Relaxed surfaces of CuTaCs2Se4 (Fddd)

Miller indices refer to the conventional cell with roughly a = 5.8 Å, b = 14.4 Å, c = 25.3 Å. A slab's termination, or an adsorbate's site, needn't be the most stable one. Unless it was free, the lattice is the bulk crystal's, which may come from another functional.

A (011) slab (8 Cs, 4 Cu, 16 Se and 4 Ta atoms), relaxed in r2SCAN+rVV10:
32
Lattice="5.7716 0 0 0 14.5575 0 0 0 27.1497" pbc="T T F"
Cs 0.48 2.264 8.327
Cs 2.406 9.543 8.327
Se 0.602 6.218 8.526
Se 2.284 13.496 8.526
Se 3.414 3.729 9.826
Se 5.243 11.008 9.826
Ta 2.012 5.61 10.375
Cu 4.906 5.601 10.381
Ta 0.874 12.889 10.375
Cu 3.751 12.88 10.381
Se 5.218 0.165 11.028
Se 3.439 7.444 11.028
Se 0.605 5.002 12.234
Se 2.281 12.281 12.234
Cs 2.308 1.666 12.71
Cs 0.578 8.945 12.71
Cs 3.463 5.707 14.44
Cs 5.194 12.986 14.44
Se 5.167 2.371 14.916
Se 3.491 9.65 14.916
Se 0.553 7.208 16.122
Se 2.332 14.487 16.122
Cu 0.865 1.772 16.769
Ta 3.76 1.763 16.775
Ta 4.898 9.042 16.775
Cu 2.02 9.051 16.769
Se 2.357 3.644 17.324
Se 0.528 10.923 17.324
Se 5.17 1.156 18.624
Se 3.487 8.435 18.624
Cs 5.292 5.109 18.823
Cs 3.366 12.388 18.823

A (001) slab (4 Cs, 2 Cu, 8 Se and 2 Ta atoms), relaxed in r2SCAN+rVV10:
16
Lattice="5.7716 0 0 2.8858 7.2313 0 0 0 26.2855" pbc="T T F"
Cs 2.164 1.808 8.269
Se 5.03 4.039 8.588
Se 7.956 6.808 8.588
Ta 3.607 5.424 9.945
Cu 6.493 5.424 9.973
Se 2.2 4.042 11.335
Se 5.015 6.805 11.335
Cs 5.05 1.808 11.807
Cs 3.607 5.424 14.478
Se 3.643 0.427 14.95
Se 6.458 3.189 14.95
Cu 2.164 1.808 16.313
Ta 5.05 1.808 16.341
Se 0.702 0.423 17.698
Se 3.627 3.192 17.698
Cs 6.493 5.424 18.017

A (111) slab (8 Cs, 4 Cu, 16 Se and 4 Ta atoms), relaxed in r2SCAN+rVV10:
32
Lattice="7.7859 0 0 1.0696 12.9156 0 0 0 28.1786" pbc="T T F"
Cu 6.844 9.773 8.5
Se 5.154 11.066 9.318
Se 7.689 8.031 9.715
Cs 5.745 4.815 9.904
Se 7.798 1.497 10.076
Ta 5.849 9.252 10.837
Cs 1.987 11.025 11.22
Se 4.032 7.783 11.312
Se 2.62 4 11.545
Cs 4.736 0.793 11.833
Ta 0.831 2.509 12.063
Se 6.629 10.202 12.89
Cs 0.94 6.89 13.138
Se 6.829 3.727 13.163
Cu 4.789 8.681 13.45
Se 1.597 0.811 13.616
Se 2.98 9.879 14.563
Cu 7.574 2.009 14.729
Cs 3.637 3.801 15.041
Se 5.534 6.964 15.016
Se 5.734 0.488 15.288
Ta 3.747 8.182 16.115
Cs 7.627 9.898 16.346
Se 1.957 6.691 16.634
Se 0.545 2.907 16.866
Cs 3.66 12.582 16.959
Ta 6.514 1.439 17.342
Se 4.565 9.194 18.103
Cs 6.617 5.875 18.274
Se 4.674 2.66 18.464
Se 8.278 12.541 18.861
Cu 5.519 0.918 19.679

A (113) slab (12 Cs, 6 Cu, 24 Se and 6 Ta atoms), relaxed in r2SCAN+rVV10:
48
Lattice="7.7859 0 0 3.2088 14.9761 0 0 0 33.3388" pbc="T T F"
Cu 8.91 12.317 8.557
Se 9.756 10.251 9.017
Se 7.178 13.156 9.778
Se 6.102 9.337 10.381
Ta 7.896 10.907 10.487
Cs 4.041 12.424 11.445
Se 7.805 1.005 11.591
Cs 2.935 8.062 11.774
Cs 5.833 4.091 12.605
Cu 6.857 9.399 12.683
Se 8.691 11.016 12.76
Cs 7.981 14.675 13.026
Se 7.609 7.214 13.506
Ta 0.86 1.233 13.801
Se 2.64 2.825 13.819
Se 5.036 10.101 14.153
Se 4.836 14.068 14.642
Se 4 6.384 14.884
Ta 5.812 7.961 14.94
Se 6.869 1.971 15.279
Cs 9.725 9.494 15.999
Se 9.007 13.15 16.129
Cu 10.828 14.785 16.122
Cs 8.698 4.974 16.311
Cs 3.665 1.368 17.028
Cu 4.744 6.533 17.217
Se 6.565 8.168 17.209
Cs 5.847 11.824 17.34
Se 5.494 4.371 18.059
Ta 9.759 13.357 18.399
Se 3.786 14.934 18.455
Se 2.95 7.25 18.697
Se 2.75 11.217 19.186
Se 1.937 3.517 19.52
Ta 3.717 5.109 19.538
Se 7.963 14.104 19.833
Cs 7.591 6.643 20.313
Se 6.881 10.302 20.579
Cs 6.53 2.25 20.734
Cu 8.715 11.919 20.655
Cs 4.851 13.256 21.565
Se 4.558 5.337 21.748
Cs 3.744 8.894 21.894
Ta 7.675 10.411 22.852
Se 9.47 11.981 22.958
Se 8.394 8.161 23.561
Se 5.815 11.067 24.321
Cu 6.662 9 24.782

A (120) slab (20 Cs, 10 Cu, 40 Se and 10 Ta atoms), relaxed in r2SCAN+rVV10:
80
Lattice="15.6599 0 0 4.7271 14.9294 0 0 0 31.0406" pbc="T T F"
Se 11.78 2.102 8.513
Cu 16.552 14.754 8.484
Se 1.1 0.924 9.677
Se 15.637 13.54 10.193
Cs 11.882 13.331 10.38
Ta 10.796 1.069 10.508
Cs 14.491 3.562 10.454
Cu 5.471 8.755 10.732
Se 8.537 1.743 10.836
Se 5.476 11.03 10.765
Se 4.685 0.951 11.247
Ta 2.43 1.73 11.455
Se 2.365 4.16 11.576
Cs 6.075 4.231 11.679
Cs 19.22 14.002 11.681
Se 10.354 10.071 11.875
Se 12.07 1.667 12.456
Se 4.573 7.552 12.456
Cs 16.509 7.369 12.615
Cs 8.053 12.742 12.725
Cu 9.779 2.454 12.804
Ta 4.446 10.018 12.759
Se 17.843 10.722 13
Se 9.759 4.884 13.068
Se 1.509 0.874 13.531
Se 13.916 9.909 13.471
Cu 1.477 3.315 13.684
Ta 11.681 10.704 13.742
Cs 15.325 13.321 13.929
Se 14.849 4.149 14.022
Cs 8.133 8.037 13.972
Se 11.662 13.12 13.983
Se 5.658 10.665 14.713
Cs 5.115 1.285 14.843
Se 8.829 1.537 14.846
Cs 12.423 6.691 15.015
Cu 19.003 11.426 15.026
Ta 8.813 3.936 15.069
Se 18.923 13.855 15.262
Se 6.55 4.701 15.363
Se 2.728 4.014 15.678
Se 10.742 9.789 15.779
Cs 12.515 2.023 16.025
Ta 16.126 4.778 15.971
Cu 10.662 12.218 16.015
Se 16.109 7.177 16.194
Cs 4.164 7.429 16.198
Se 8.347 12.979 16.328
Se 10.089 4.565 17.018
Cs 1.145 0.677 17.069
Cs 14.34 10.323 17.112
Se 18.004 10.523 17.058
Ta 17.984 12.94 17.299
Cu 7.801 5.399 17.357
Se 7.769 7.841 17.51
Se 15.75 13.735 17.569
Se 15.179 3.83 17.972
Se 11.823 12.922 18.04
Cu 15.159 6.261 18.237
Cs 5.953 10.901 18.316
Ta 9.559 13.625 18.282
Cs 8.43 1.346 18.426
Se 4.705 1.162 18.585
Se 12.869 7.047 18.585
Se 19.311 13.573 19.166
Cs 3.204 4.483 19.361
Cs 10.445 9.641 19.36
Se 6.913 4.554 19.465
Ta 6.848 6.985 19.586
Se 4.593 7.764 19.794
Se 16.401 6.972 20.205
Se 8.53 12.613 20.275
Cu 8.535 14.888 20.309
Ta 14.142 7.645 20.533
Cs 10.448 5.152 20.587
Cs 17.783 10.313 20.66
Se 14.029 10.104 20.847
Se 8.178 7.79 21.364
Se 13.159 6.612 22.528
Cu 13.113 8.89 22.557

A (110) slab (16 Cs, 8 Cu, 32 Se and 8 Ta atoms), relaxed in r2SCAN+rVV10 with the first 32 atoms held:
64
Lattice="7.7859 0 0 0 25.2689 0 0 0 29.7813" pbc="T T F"
Se 1.632 1.781 12.695
Se 5.504 8.098 12.747
Se 1.611 17.17 12.747
Se 5.525 23.488 12.695
Cu 7.593 3.159 13.551
Cs 3.7 4.953 13.551
Ta 3.7 9.476 13.551
Cs 7.593 11.27 13.551
Cs 3.7 13.999 13.551
Ta 7.593 15.793 13.551
Cs 7.593 20.316 13.551
Cu 3.7 22.11 13.551
Se 5.768 1.781 14.406
Se 1.896 8.098 14.354
Se 5.789 17.17 14.354
Se 1.875 23.488 14.406
Se 0.542 4.536 15.428
Se 4.456 10.853 15.375
Se 0.563 14.416 15.375
Se 4.435 20.733 15.428
Cs 2.631 1.364 16.231
Ta 6.524 3.159 16.231
Cs 6.524 7.682 16.231
Cu 2.631 9.476 16.231
Cu 6.524 15.793 16.231
Cs 2.631 17.587 16.231
Ta 2.631 22.11 16.231
Cs 6.524 23.904 16.231
Se 4.719 4.536 17.034
Se 0.826 20.733 17.034
Se 0.805 10.853 17.086
Se 4.698 14.416 17.086
Cu 5.735 22.15 8.469
Se 4.037 23.571 9.002
Se 0.257 1.717 9.1
Se 6.596 20.715 10.022
Se 2.635 4.631 10.161
Cs 4.729 1.568 10.573
Cs 0.78 7.45 10.841
Ta 0.873 3.17 10.852
Cs 4.707 17.625 10.945
Ta 4.752 22.138 10.873
Cs 0.907 23.952 10.908
Cu 4.59 9.405 11.105
Se 2.902 10.833 11.628
Se 2.945 20.786 11.643
Se 6.775 4.478 11.665
Se 6.804 14.388 11.789
Se 3.42 23.515 17.992
Se 3.449 8.157 18.116
Se 7.278 17.117 18.139
Se 7.322 1.801 18.153
Cu 5.634 3.23 18.676
Cs 5.517 20.278 18.836
Cs 1.658 5.184 18.94
Ta 1.565 9.464 18.93
Cs 1.531 13.951 18.874
Ta 5.472 15.765 18.909
Cs 5.495 11.066 19.208
Se 7.589 8.004 19.62
Se 3.627 17.188 19.759
Se 2.181 10.917 20.681
Se 6.187 14.332 20.78
Cu 4.489 15.753 21.312

A (100) slab (16 Cs, 8 Cu, 32 Se and 8 Ta atoms), relaxed in r2SCAN+rVV10:
64
Lattice="14.4627 0 0 7.2313 12.6345 0 0 0 32.2519" pbc="T T F"
Cu 1.808 3.159 8.494
Se 3.122 1.666 9.615
Se 14.956 4.652 9.615
Ta 1.808 3.159 11.084
Cs 16.328 7.677 11.172
Se 11.26 8.103 11.164
Se 14.05 10.849 11.164
Cs 8.982 11.274 11.172
Cu 9.039 3.159 11.364
Cs 5.373 1.332 12.517
Se 10.443 1.757 12.49
Se 14.836 1.847 12.47
Se 3.242 4.47 12.47
Se 7.635 4.561 12.49
Cs 12.705 4.985 12.517
Ta 12.655 9.476 12.516
Cu 1.808 3.159 13.957
Ta 9.039 3.159 13.961
Cs 9.054 7.732 14.011
Se 14.04 8.093 13.957
Se 18.514 8.105 13.998
Se 6.796 10.847 13.998
Se 11.27 10.858 13.957
Cs 16.255 11.22 14.011
Cs 12.704 1.32 15.419
Se 3.184 1.781 15.434
Se 7.664 1.787 15.355
Se 10.414 4.53 15.355
Se 14.894 4.537 15.434
Cs 5.375 4.997 15.419
Ta 5.424 9.476 15.382
Cu 12.655 9.476 15.412
Cu 9.039 3.159 16.84
Cs 16.319 7.637 16.833
Se 6.8 8.098 16.818
Se 18.51 10.854 16.818
Cs 8.99 11.315 16.833
Ta 1.808 3.159 16.87
Se 11.28 8.104 16.897
Se 14.03 10.847 16.897
Cs 5.439 1.415 18.24
Cs 12.64 4.902 18.24
Se 10.424 1.776 18.295
Se 14.898 1.788 18.254
Se 3.18 4.529 18.254
Se 7.654 4.541 18.295
Cu 5.424 9.476 18.295
Ta 12.655 9.476 18.29
Ta 9.039 3.159 19.736
Cs 8.989 7.65 19.735
Cs 16.321 11.302 19.735
Se 14.059 8.074 19.762
Se 18.452 8.164 19.782
Se 6.858 10.787 19.782
Se 11.251 10.878 19.762
Cu 12.655 9.476 20.888
Cs 12.712 1.36 21.08
Se 7.644 1.785 21.088
Se 10.434 4.532 21.088
Cs 5.366 4.957 21.08
Ta 5.424 9.476 21.168
Se 6.738 7.983 22.637
Se 18.572 10.969 22.637
Cu 5.424 9.476 23.758

A (101) slab (16 Cs, 8 Cu, 32 Se and 8 Ta atoms), relaxed in r2SCAN+rVV10:
64
Lattice="12.9598 0 0 0 14.4627 0 0 0 28.1916" pbc="T T F"
Se 8.066 0.144 8.295
Se 1.586 14.318 8.295
Cs 4.838 1.581 8.681
Cs 11.318 12.882 8.681
Se 10.794 2.809 8.923
Se 4.314 11.654 8.923
Ta 9.058 1.557 9.93
Ta 2.578 12.905 9.93
Cu 2.153 5.438 10.016
Cu 8.633 9.025 10.016
Se 0.649 6.901 10.918
Se 7.129 7.562 10.918
Se 7.381 2.98 10.979
Se 0.901 11.483 10.979
Cs 0.334 1.668 11.12
Cs 6.813 12.795 11.12
Se 3.395 4.055 11.348
Se 9.875 10.408 11.348
Cs 10.29 5.253 11.449
Cs 3.81 9.21 11.449
Se 10.022 0.169 11.687
Se 3.542 14.294 11.687
Ta 1.797 5.484 12.588
Ta 8.276 8.978 12.588
Cu 8.402 1.662 12.754
Cu 1.922 12.8 12.754
Cs 6.319 5.24 13.637
Cs 12.799 9.222 13.637
Se 0.226 4.147 13.788
Se 6.706 10.315 13.788
Se 6.756 0.388 14.047
Se 0.276 14.075 14.047
Se 2.991 6.844 14.144
Se 9.47 7.619 14.144
Se 9.521 3.084 14.404
Se 3.041 11.379 14.404
Cs 3.428 1.991 14.554
Cs 9.908 12.472 14.554
Cu 1.345 5.569 15.438
Cu 7.825 8.894 15.438
Ta 7.95 1.747 15.603
Ta 1.47 12.716 15.603
Se 12.685 7.062 16.505
Se 6.205 7.4 16.505
Cs 12.417 1.978 16.743
Cs 5.937 12.484 16.743
Se 6.352 3.177 16.844
Se 12.832 11.286 16.844
Cs 9.413 5.564 17.071
Cs 2.933 8.899 17.071
Se 2.366 4.251 17.212
Se 8.845 10.211 17.212
Se 9.098 0.331 17.274
Se 2.618 14.132 17.274
Cu 7.594 1.793 18.175
Cu 1.114 12.669 18.175
Ta 0.689 5.674 18.262
Ta 7.169 8.789 18.262
Se 11.913 4.423 19.268
Se 5.433 10.04 19.268
Cs 4.909 5.65 19.51
Cs 11.389 8.812 19.51
Se 1.681 7.087 19.896
Se 8.161 7.376 19.896
